Relaxed surfaces of Ac3AsS3 (R3c)

Miller indices refer to the conventional cell with roughly a = 13.0 Å, c = 8.0 Å. A slab's termination, or an adsorbate's site, needn't be the most stable one. Unless it was free, the lattice is the bulk crystal's, which may come from another functional.

A (02-21) slab (18 Ac, 6 As and 18 S atoms), relaxed in r2SCAN with the first 16 atoms held:
42
Lattice="9.1847 0 0 -0.0368 9.1846 0 0 0 29.5132" pbc="T T F"
S 6.266 6.187 12.429
S 7.578 2.957 12.492
Ac 0.042 5.695 13.115
Ac 4.607 3.399 13.152
S 1.629 2.888 13.791
As 3.033 6.127 13.845
Ac 2.293 9.115 14.28
S 5.3 0.588 14.725
S 8.499 8.474 14.788
Ac 8.082 2.258 15.448
Ac 5.768 6.814 15.411
As 5.348 3.822 16.141
S 8.581 5.239 16.087
Ac 2.357 4.55 16.576
S 1.711 1.576 17.021
S 2.986 7.531 17.085
S 2.576 8.541 8.153
Ac 4.895 0.967 8.731
Ac 9.007 8.109 8.745
As 7.84 1.718 8.998
S 6.094 7.427 9.194
S 4.04 3.768 9.971
Ac 6.915 4.549 9.969
S 0.587 5.237 10.065
Ac 3.337 6.83 10.694
Ac 1.267 2.299 10.81
S 4.036 0.617 11.473
As 0.679 8.502 11.55
Ac 6.905 9.141 12.159
Ac 4.718 1.106 17.776
Ac 0.04 7.979 17.833
S 6.283 7.502 18.224
As 7.67 1.659 18.616
Ac 6.779 4.635 19.007
S 3.838 3.815 19.188
S 0.656 5.112 19.23
Ac 1.405 2.166 19.928
Ac 3.145 6.744 20.142
S 4.036 0.428 20.5
As 0.594 8.486 20.801
Ac 6.773 8.72 20.996
S 5.751 6.092 21.431

A (11-20) slab (24 Ac, 8 As and 24 S atoms), relaxed in r2SCAN:
56
Lattice="7.9435 0 0 -2.5911 15.0484 0 0 0 28.8527" pbc="T T F"
S 6.095 5.951 7.956
S -2.145 13.116 8.121
Ac 4.967 3.357 8.916
Ac -0.764 10.689 8.92
S 1.747 8.632 9.007
S 7.166 1.409 9.172
Ac 1.816 0.097 9.604
Ac 4.451 7.54 9.779
S 2.063 3.634 9.959
Ac 0.396 6.166 9.98
Ac 3.547 13.631 10.192
S 4.397 10.71 10.309
As 0.579 12.462 10.866
As 4.376 1.116 11.094
As -0.988 8.643 11.236
As 5.762 4.905 11.306
Ac 1.98 9.836 11.954
Ac 7.3 2.339 12.064
S -2.205 14.439 12.122
S 2.974 6.937 12.256
Ac 3.279 3.789 12.736
Ac 5.998 11.223 12.801
S 3.118 12.544 13.476
Ac 0.81 14.536 13.529
S 0.466 5.026 13.608
Ac 6.05 6.98 13.659
S 1.525 1.81 14.38
S 5.491 1.829 14.411
S 4.195 9.353 14.442
S 0.23 9.334 14.473
S -0.83 12.551 15.245
Ac 4.754 14.505 15.194
Ac 2.106 7.012 15.324
S 4.414 5.02 15.376
Ac 7.293 3.699 16.052
Ac 1.983 11.313 16.116
S 1.678 14.461 16.596
S -0.909 6.915 16.73
Ac 6.004 9.863 16.788
Ac 3.276 2.311 16.899
As 4.466 12.429 17.547
As 0.308 1.119 17.617
As 3.08 8.64 17.759
As 1.874 4.938 17.987
S 5.692 3.186 18.544
Ac 4.842 6.106 18.661
S 0.768 11.159 18.893
Ac -0.9 13.69 18.873
Ac 5.747 0.016 19.073
Ac 0.52 7.621 19.248
S 5.871 8.933 19.681
S 3.043 1.108 19.846
Ac 0.531 3.164 19.933
Ac 3.671 10.881 19.936
S -0.85 5.592 20.731
S 4.799 13.475 20.897

A (02-21) slab (18 Ac, 6 As and 18 S atoms), relaxed in r2SCAN with the first 16 atoms held:
42
Lattice="9.1847 0 0 -0.0368 9.1846 0 0 0 29.1321" pbc="T T F"
Ac 2.32 4.587 12.048
S 1.674 1.613 12.492
S 2.949 7.567 12.556
Ac 4.635 1.121 13.179
Ac -0.022 8.009 13.216
As 7.625 1.553 13.909
S 6.185 7.499 13.854
Ac 6.885 4.541 14.344
S 0.671 5.199 14.788
S 3.907 3.9 14.852
Ac 1.175 2.24 15.475
Ac 3.453 6.869 15.512
S 3.989 0.665 16.151
As 0.718 8.432 16.205
Ac 6.913 9.161 16.64
S 6.266 6.187 17.085
S 7.477 2.931 8.107
S 6.386 6.166 8.104
Ac 4.729 3.75 8.643
Ac 9.101 5.355 8.651
As 2.898 6.278 9.224
S 1.716 2.901 9.351
Ac 2.263 9.183 9.943
S 5.137 0.693 10.287
S 8.624 8.441 10.332
Ac 5.773 6.996 10.716
Ac 8.003 2.151 10.757
S 8.555 5.2 11.615
As 5.319 3.922 11.67
S 7.574 2.939 17.271
Ac 0.054 5.707 17.72
Ac 4.585 3.349 17.788
S 1.635 2.828 18.653
As 3.074 6.22 18.68
Ac 2.253 9.119 18.757
S 5.264 0.502 19.349
S 8.556 8.558 19.546
Ac 6.056 6.767 19.969
Ac 7.66 2.246 20.099
S 8.612 5.046 20.598
As 5.177 3.889 20.894
Ac 2.297 4.527 20.946

A (01-12) slab (18 Ac, 6 As and 18 S atoms), relaxed in r2SCAN with the first 18 atoms held:
42
Lattice="7.9435 0 0 0 12.963 0 0 0 26.9423" pbc="T T F"
As 1.753 0 11.518
As 5.725 6.482 11.518
S 4.407 2.324 11.662
S 0.435 4.157 11.662
S 2.838 9.677 12.22
S 6.81 9.767 12.22
Ac 0.664 7.304 12.71
Ac 4.635 12.141 12.71
S 6.989 0.961 13.569
Ac 2.033 2.416 13.636
Ac 6.005 4.065 13.636
S 3.017 5.52 13.569
Ac 4.664 8.076 14.113
Ac 0.692 11.369 14.113
As 3.092 0 15.28
As 7.063 6.482 15.28
S 1.773 8.806 15.424
S 5.745 10.639 15.424
S 6.767 8.41 8.185
S 2.795 11.035 8.185
S 1.47 3.043 8.62
S 5.442 3.439 8.62
Ac 3.41 0.811 9.006
Ac 7.381 5.671 9.006
S 1.882 7.312 9.833
Ac 4.516 9.139 9.752
Ac 0.544 10.305 9.752
S 5.853 12.132 9.833
Ac 7.309 1.73 10.346
Ac 3.337 4.751 10.346
S 0.157 3.109 16.393
S 4.129 3.373 16.393
Ac 6.036 0.617 16.538
Ac 2.064 5.864 16.538
S 4.518 7.614 17.414
Ac 7.306 8.945 17.395
Ac 3.334 10.499 17.395
S 0.547 11.831 17.414
Ac 2.268 1.358 17.844
Ac 6.24 5.123 17.844
As 0.544 6.692 18.979
As 4.516 12.752 18.979

A (31-42) slab (30 Ac, 10 As and 30 S atoms), relaxed in r2SCAN with the first 31 atoms held:
70
Lattice="7.9435 0 0 -2.5911 19.8619 0 0 0 29.5335" pbc="T T F"
As 7.063 2.355 12.2
As 5.768 12.286 12.2
Ac 0.706 13.726 12.356
S 1.543 7.882 12.625
Ac 3.368 10.361 12.647
S 5.515 7.823 12.693
Ac 4.706 15.293 12.686
S 4.355 4.537 12.811
S 1.816 16.763 12.989
Ac 3.414 19.394 12.958
Ac 2.002 2.722 13.601
S 0.478 10.878 14.055
Ac -0.558 18.318 14.207
S 3.06 13.213 14.267
As 0.458 5.206 14.656
As -0.838 15.137 14.656
Ac 3.34 6.645 14.811
S 0.205 0.743 15.148
S 4.176 0.801 15.08
Ac 6.002 3.281 15.102
Ac -0.604 8.212 15.141
S 4.398 17.318 15.266
S 4.45 9.682 15.444
Ac 6.048 12.314 15.413
Ac 2.044 15.503 16.057
S 3.112 3.798 16.511
S 5.693 6.132 16.723
Ac 2.076 11.238 16.662
As 1.796 8.056 17.111
As 0.501 17.987 17.111
Ac 3.382 19.427 17.266
S -0.866 18.785 8.185
Ac 4.893 17.112 8.971
S 5.773 5.082 9.364
Ac 4.377 12.528 9.52
As 3.191 19.559 9.55
As 4.722 9.538 9.601
Ac 0.687 1.03 9.943
S 2.885 15.153 10.046
S -1.219 15.06 10.1
Ac 0.789 17.531 10.227
Ac 4.644 2.58 10.336
S 1.912 3.942 10.373
Ac 3.769 6.727 10.544
S 1.704 11.617 10.523
Ac -0.642 9.846 11.246
Ac -0.444 5.385 11.736
S -2.172 18.017 11.663
S 2.996 0.415 11.8
S 0.236 13.45 17.516
S 4.161 13.571 17.489
Ac 1.949 1.074 17.587
Ac -2.023 16.109 17.731
S -0.898 10.171 17.775
S 7.171 2.71 17.854
Ac 0.716 5.328 17.933
Ac 4.643 8.216 18.572
S 2.915 16.392 19.028
Ac 4.811 4.08 19.119
S -2.19 18.828 19.06
As 4.18 1.053 19.617
Ac 6.029 12.328 19.587
As 3.329 10.82 19.653
S 2.857 6.159 19.902
S 6.818 6.596 19.961
Ac 0.836 8.903 20.027
Ac 1.833 13.674 19.972
Ac 0.586 18.027 20.083
S -0.734 15.228 20.333
S 0.16 11.488 21.275

A (10-10) slab (18 Ac, 6 As and 18 S atoms), relaxed in r2SCAN with the first 16 atoms held:
42
Lattice="7.986 0 0 0 12.963 0 0 0 27.0263" pbc="T T F"
S 6.257 5.52 11.642
S 2.264 7.443 11.642
S 0.933 3.286 11.926
S 4.926 9.677 11.926
Ac 3.328 4.887 13.011
Ac 7.321 8.076 13.011
Ac 1.997 0.822 13.455
Ac 5.99 12.141 13.455
S 4.926 2.324 13.591
S 0.933 10.639 13.591
Ac 7.321 4.065 14.435
Ac 3.328 8.898 14.435
As 1.239 6.482 14.881
As 5.232 6.482 14.881
S 7.588 0.961 15.384
S 3.595 12.002 15.384
S 0.675 11.869 8.077
S 7.47 3.401 8.427
S 3.825 9.514 8.354
Ac 1.544 1.424 9.167
Ac 6.079 11.173 9.285
S 3.435 4.445 9.72
Ac 4.663 7.289 9.846
S 7.464 8.45 9.801
Ac 0.69 5.558 9.856
Ac 1.95 10.489 10.409
Ac 5.804 2.545 10.689
As 3.849 0.079 10.796
As 7.763 0.079 11.226
S 6.225 9.761 15.722
S 2.261 3.247 15.907
Ac 0.706 11.424 16.745
Ac 4.654 1.481 16.813
Ac 7.273 7.347 17.134
Ac 3.491 5.877 17.198
S 2.048 8.802 17.342
S 6.249 4.139 17.393
Ac 0.458 2.046 18.179
Ac 4.499 10.577 18.218
As 2.597 0.092 18.63
As 6.564 12.711 18.599
S 5.08 7.68 18.901

A (13-41) slab (48 Ac, 16 As and 48 S atoms), relaxed in r2SCAN with the first 50 atoms held:
112
Lattice="15.2255 0 0 -5.4517 17.5417 0 0 0 27.4037" pbc="T T F"
Ac 7.923 0.1 12.157
Ac 9.356 7.778 12.182
Ac 5.197 8.871 12.157
Ac 6.63 16.549 12.182
As 0.746 4.289 12.251
As -1.98 13.059 12.251
S 6.305 2.716 12.437
S 12.593 7.047 12.377
S 3.579 11.487 12.437
S 9.867 15.818 12.377
Ac 3.802 4.799 12.504
Ac 1.076 13.569 12.504
S 3.006 1.605 12.647
S 10.542 1.647 12.627
S 0.28 10.376 12.647
S 7.816 10.418 12.627
S 6.541 6.177 12.787
S 3.815 14.948 12.787
Ac 12.819 4.016 12.873
Ac 0.387 7.309 12.894
Ac 10.093 12.787 12.873
Ac -2.338 16.08 12.894
As 13.877 1.214 13.702
As 11.151 9.985 13.702
Ac 8.661 3.923 14.001
Ac 5.935 12.694 14.001
S 3.121 7.5 14.318
S 0.396 16.271 14.318
Ac 5.167 1.629 15.083
Ac 1.008 2.721 15.058
Ac 2.441 10.4 15.083
Ac -1.718 11.492 15.058
As 9.057 6.91 15.152
As 6.331 15.681 15.152
S 8.404 0.897 15.278
S -0.61 5.337 15.338
S 5.678 9.668 15.278
S -3.336 14.108 15.338
Ac 12.113 7.42 15.405
Ac 9.387 16.191 15.405
S 11.317 4.226 15.548
S 3.628 4.269 15.528
S 0.902 13.04 15.528
S 8.591 12.997 15.548
S 2.352 0.028 15.688
S -0.374 8.799 15.688
Ac 11.424 1.159 15.795
Ac 5.904 6.638 15.774
Ac 8.698 9.93 15.795
Ac 3.178 15.409 15.774
As 7.161 13.218 7.884
Ac 4.756 7.461 8.483
Ac 2.109 16.231 8.486
S 1.722 2.356 8.67
S -0.865 11.217 8.736
As 7.696 1.718 8.991
As 4.836 10.275 9.189
Ac 1.089 5.03 9.429
Ac 8.072 10.795 9.445
S 1.892 13.374 9.419
Ac -1.723 13.876 9.422
Ac 9.118 14.896 9.372
S 4.405 4.5 9.47
S 13.191 0.018 9.593
Ac 12.194 6.404 9.575
S 10.537 8.735 9.562
Ac 10.827 1.863 9.676
S 13.289 3.715 9.739
S 7.248 7.521 9.737
S -0.496 7.705 9.742
S -3.271 16.482 9.744
Ac 4.224 1.405 9.847
S 10.685 12.418 9.867
Ac 4.871 13.307 9.886
S 4.485 16.514 9.904
Ac 1.674 10.301 9.951
Ac 7.224 4.512 10.213
As 2.815 7.37 10.741
As 0.119 16.209 10.669
Ac -2.423 10.153 10.948
Ac 0.299 1.189 10.961
S 10.03 4.825 11.173
S 7.341 13.642 11.515
As 7.054 3.861 16.804
As 4.242 12.546 16.798
Ac 1.703 6.694 16.929
S 14.283 1.363 17.092
S 11.489 10.084 17.112
Ac -1.057 15.419 17.114
Ac 13.386 4.016 17.874
Ac 9.407 5.565 17.863
Ac 6.628 14.297 17.868
S 7.594 7.955 17.989
Ac 10.756 13.075 18.032
S 4.849 16.81 17.968
S -1.27 12.255 18.073
As 4.754 0.983 18.161
Ac 8.051 1.084 18.244
S 4.296 6.833 18.242
S 9.17 15.59 18.243
S 1.27 4.008 18.304
As 1.918 9.592 18.319
Ac 5.365 9.874 18.25
S 1.641 15.572 18.319
Ac 4.286 3.907 18.416
S 12.447 6.758 18.374
Ac 1.633 12.658 18.426
Ac -1.235 9.406 18.475
Ac 1.574 0.221 18.631
S 10.621 2.917 18.607
S 7.754 11.615 18.604
As -2.814 15.189 19.496

A (21-31) slab (36 Ac, 12 As and 36 S atoms), relaxed in r2SCAN with the first 36 atoms held:
84
Lattice="7.9435 0 0 0.0852 26.03 0 0 0 27.0597" pbc="T T F"
S 5.693 8.872 11.647
S 5.736 21.887 11.647
As 1.796 10.835 11.666
As 1.839 23.85 11.666
S 6.989 0.077 11.853
S 3.112 6.539 11.879
S 7.031 13.092 11.853
S 3.154 19.554 11.879
Ac 0.738 8.205 12.942
Ac 0.78 21.22 12.942
Ac 4.678 11.459 12.972
Ac 4.72 24.474 12.972
Ac 5.973 2.525 13.42
Ac 2.03 4.126 13.449
Ac 6.016 15.54 13.42
Ac 2.073 17.141 13.449
As 3.092 1.082 13.539
S 7.083 5.627 13.469
As 3.134 14.097 13.539
S 7.126 18.642 13.469
Ac 0.735 12.291 14.34
Ac 0.777 25.306 14.34
Ac 4.71 7.384 14.372
Ac 4.752 20.399 14.372
S 6.853 9.852 14.787
S 6.895 22.867 14.787
S 2.881 9.807 14.864
S 2.924 22.822 14.864
S 0.383 2.382 15.394
As 4.43 4.344 15.413
S 0.426 15.397 15.394
As 4.472 17.359 15.413
S 5.745 0.049 15.626
S 1.722 6.602 15.6
S 5.788 13.064 15.626
S 1.764 19.617 15.6
As 7.389 17.22 7.918
S 3.279 2.335 8.155
S 4.263 19.744 8.259
S 0.169 25.97 8.295
S 4.493 6.698 8.364
S 0.586 12.847 8.358
Ac 6.473 14.722 9.195
Ac 2.032 18.108 9.187
Ac 5.822 1.506 9.285
Ac 2.429 4.913 9.258
As 0.593 7.654 9.556
S 4.602 11.925 9.627
Ac 3.349 9.043 9.68
Ac 7.347 10.645 9.747
As 0.567 20.769 9.676
Ac 3.378 21.997 9.736
Ac 7.337 23.618 9.787
S 4.553 24.956 9.765
Ac 1.973 0.776 10.338
Ac 6.113 18.82 10.266
Ac 6.181 5.989 10.57
Ac 2.266 13.749 10.569
S 4.27 16.213 10.724
S 0.191 3.406 10.794
S 4.334 3.492 11.193
S 0.377 16.205 11.151
Ac 3.353 1.683 16.606
Ac 7.287 5.004 16.642
Ac 3.394 14.845 16.71
Ac 7.323 17.841 16.724
Ac 0.735 22.004 17.028
Ac 4.677 10.717 17.116
S 1.973 12.215 17.24
Ac 0.419 9.411 17.294
Ac 4.543 23.285 17.275
S 1.746 25.205 17.327
As 6.011 20.567 17.444
As 5.717 7.562 17.484
Ac 7.441 1.194 17.92
Ac 3.498 5.469 17.967
Ac 7.494 14 18.091
Ac 3.526 18.709 18.101
S 1.399 3.431 18.431
S 5.384 3.126 18.48
S 5.498 16.143 18.502
S 1.541 16.519 18.459
S 2.839 21.57 18.867
As 6.821 11.224 19.045

A (12-32) slab (24 Ac, 8 As and 24 S atoms), relaxed in r2SCAN with the first 22 atoms held:
56
Lattice="9.1847 0 0 -4.5555 14.5047 0 0 0 26.6639" pbc="T T F"
Ac -1.066 10.937 11.102
S 4.025 6.684 11.379
Ac 0.052 3.321 12.208
Ac 6.986 6.933 12.186
S 1.748 12.218 12.242
S 3.023 2.556 12.422
S 5.337 9.728 12.462
Ac 5.804 0.742 12.579
As 0.792 6.292 12.742
As -1.486 13.545 12.742
S 6.258 3.768 12.893
Ac 2.366 9.099 12.948
Ac 4.708 12.716 12.924
S -0.612 9.382 13.716
Ac 3.527 5.145 14.01
S 8.618 0.891 14.287
Ac 2.394 1.14 15.094
S 6.34 6.425 15.15
Ac 0.089 12.033 15.116
S 3.06 11.268 15.33
S 0.745 3.935 15.37
Ac 5.841 9.454 15.487
S 3.49 6.407 8.066
Ac 8.018 2.334 8.56
S -0.402 12.566 8.774
S 1.554 3.091 9.251
Ac 4.691 8.848 9.389
S 5.367 1.326 9.469
Ac 2.346 12.695 9.458
Ac 0.971 6.674 9.56
S -1.599 8.366 9.697
As 5.292 11.97 9.721
As 7.49 4.843 9.754
Ac 2.436 0.145 9.913
Ac 4.366 4.181 9.886
S 1.858 9.568 9.972
S 8.501 0.599 10.851
As 5.395 0.484 15.615
As 3.133 7.743 15.629
S -2.852 12.515 15.831
Ac 6.939 3.351 15.894
Ac 0.076 6.935 15.913
Ac 3.656 13.85 16.927
S 3.989 3.651 17.003
S -0.645 9.697 17.086
Ac 4.837 6.458 17.926
Ac 2.262 9.669 17.945
S -1.45 5.408 18.02
S 1.928 0.504 18.189
Ac 0.978 3.76 18.331
S 0.993 12.565 18.387
Ac 4.873 1.01 18.497
Ac -1.985 11.859 18.546
As 7.695 1.875 18.568
S 1.958 6.62 18.716
As 5.176 9.668 18.663

A (11-23) slab (30 Ac, 10 As and 30 S atoms), relaxed in r2SCAN with the first 31 atoms held:
70
Lattice="7.9435 0 0 2.6336 19.8051 0 0 0 29.6434" pbc="T T F"
Ac 6.005 15.379 12.283
S 1.773 6.967 12.477
S 3.017 16.821 12.494
S 5.745 8.767 12.825
Ac 2.002 3.679 12.908
As 3.092 11.076 13.125
Ac 4.664 19.226 13.513
Ac 6.002 2.654 14.138
S 4.355 5.267 14.09
Ac 7.343 6.683 14.432
S 8.148 14.08 14.421
S 4.176 14.168 14.438
As 7.063 17.439 14.356
Ac 5.973 11.656 14.452
Ac 3.372 8.301 14.745
S 9.717 19.694 14.939
S 8.327 9.742 14.956
S 3.112 1.688 15.287
Ac 9.945 16.406 15.371
As 8.401 3.998 15.587
Ac 2.03 12.148 15.975
Ac 6.002 15.381 16.601
S 4.355 17.994 16.552
As 4.43 10.361 16.819
Ac 3.34 4.578 16.914
S 5.515 7.002 16.884
S 1.543 7.09 16.901
Ac 7.343 19.41 16.894
Ac 0.738 1.223 17.207
S 5.693 2.664 17.418
S 7.083 12.616 17.401
S 8.172 3.438 8.277
S 9.867 19.48 9.181
Ac 0.829 6.036 9.546
Ac 3.133 16.743 9.529
Ac 1.82 1.158 9.624
S 6.783 8.281 9.594
S 2.822 8.697 9.681
Ac 6.03 2.619 9.934
S 3.305 4.206 10.009
S 4.134 13.907 10.119
Ac 4.764 10.791 10.513
S 8.429 15.851 10.505
As 5.579 18.206 10.502
Ac 4.659 6.686 11.061
S 7.17 12.184 11.61
Ac 8.624 9.59 11.678
As 7.067 4.787 11.777
Ac 8.466 18.654 11.839
S 4.102 1.428 11.974
S 8.113 1.42 12.022
Ac 1.971 13.817 12.094
S 3.082 14.429 17.696
Ac 7.434 9.591 17.887
As 8.429 16.681 17.929
Ac 7.348 5.082 18.339
Ac 3.79 8.213 19.089
S 1.898 11.038 19.098
As 1.692 3.342 19.232
Ac 4.629 12.305 19.325
Ac 3.337 17.21 19.378
S 5.538 19.584 19.433
S 9.267 19.758 19.447
Ac 8.653 13.919 19.621
S 4.775 5.242 19.783
S 5.826 15.201 19.83
Ac 4.4 2.321 20.045
As 5.886 9.781 20.428
Ac 7.522 17.58 20.663
As 9.77 15.864 21.584
